Relaxed structures: Im-3m Nb(110) on Pm-3m CsCl(110)

6 cells of Nb(110) on 2 of CsCl(110), with [1-1-1] along [1-10]; the film is strained by +1.4% and +1.4% in the plane and −2.2% along its normal. The learned potential PET-MAD placed the film on the substrate, for up to three pairs of terminations. DFT then relaxed up to 6 Å on each side of the interface, with the rest of the substrate held and the rest of the film rigid, and the same atoms of each slab alone.

The interface (Cl14Cs14Nb30), relaxed in r2SCAN+rVV10:
58
Lattice="0 5.7877 0 -8.185 0 0 0 0 43.2" pbc="T T F"
Cs -8.181 -0.001 6.769
Cs -4.089 -0.001 6.769
Cl -6.138 2.89 6.79
Cl -2.046 2.89 6.79
Cl -6.141 0.001 9.636
Cl -2.049 0.001 9.636
Cs -8.177 2.9 9.657
Cs -4.085 2.9 9.657
Cs -4.092 0 12.568
Cs 0 0 12.568
Cl -6.139 2.894 12.568
Cl -2.046 2.894 12.568
Cl -6.139 0 15.462
Cl -2.046 0 15.462
Cs -4.092 2.894 15.462
Cs 0 2.894 15.462
Cs -4.092 0 18.356
Cs 0 0 18.356
Cl -6.139 2.894 18.356
Cl -2.046 2.894 18.356
Cl -2.058 0.002 21.16
Cs -4.076 2.904 21.216
Cs -0.032 2.885 21.211
Cl -6.144 0.001 21.44
Cl -2.054 2.894 23.852
Cs -0.137 5.724 24.285
Cs -4.015 0.083 24.374
Cl -6 3.048 25.962
Nb -7.093 1.602 27.924
Nb -4.249 3.538 27.937
Nb -7.072 4.616 27.945
Nb -1.6 2.582 27.971
Nb -1.555 5.475 28.023
Nb -4.249 0.571 28.057
Nb -0.229 0.654 30.224
Nb -2.938 1.606 30.209
Nb -5.673 2.589 30.15
Nb -0.207 3.55 30.197
Nb -2.926 4.497 30.224
Nb -5.685 5.483 30.177
Nb -4.313 0.651 32.462
Nb -7.042 1.616 32.462
Nb -1.585 2.581 32.462
Nb -4.313 3.545 32.462
Nb -7.042 4.51 32.462
Nb -1.585 5.474 32.462
Nb -0.224 0.651 34.767
Nb -2.952 1.616 34.767
Nb -5.681 2.58 34.767
Nb -0.224 3.545 34.767
Nb -2.952 4.51 34.767
Nb -5.681 5.474 34.767
Nb -4.319 0.647 36.949
Nb -7.047 1.611 36.949
Nb -1.591 2.576 36.949
Nb -4.319 3.541 36.949
Nb -7.047 4.505 36.949
Nb -1.591 5.47 36.949

The strained slab of Im-3m Nb(110) alone (Nb30), relaxed in r2SCAN+rVV10:
30
Lattice="0 5.7877 0 -8.185 0 0 0 0 22.4" pbc="T T F"
Nb -4.471 0.708 6.749
Nb -7.199 1.671 6.749
Nb -1.742 2.636 6.749
Nb -4.471 3.601 6.748
Nb -7.199 4.566 6.748
Nb -1.742 5.53 6.749
Nb -0.374 0.71 8.932
Nb -3.102 1.674 8.932
Nb -5.83 2.639 8.932
Nb -0.374 3.603 8.932
Nb -3.102 4.568 8.932
Nb -5.83 5.532 8.932
Nb -4.463 0.712 11.202
Nb -7.191 1.677 11.202
Nb -1.734 2.641 11.202
Nb -4.463 3.606 11.202
Nb -7.191 4.57 11.202
Nb -1.734 5.535 11.202
Nb -0.373 0.712 13.507
Nb -3.102 1.676 13.507
Nb -5.83 2.641 13.507
Nb -0.373 3.606 13.507
Nb -3.102 4.57 13.507
Nb -5.83 5.535 13.507
Nb -4.468 0.707 15.689
Nb -7.197 1.672 15.689
Nb -1.74 2.637 15.689
Nb -4.468 3.601 15.689
Nb -7.197 4.566 15.689
Nb -1.74 5.53 15.689
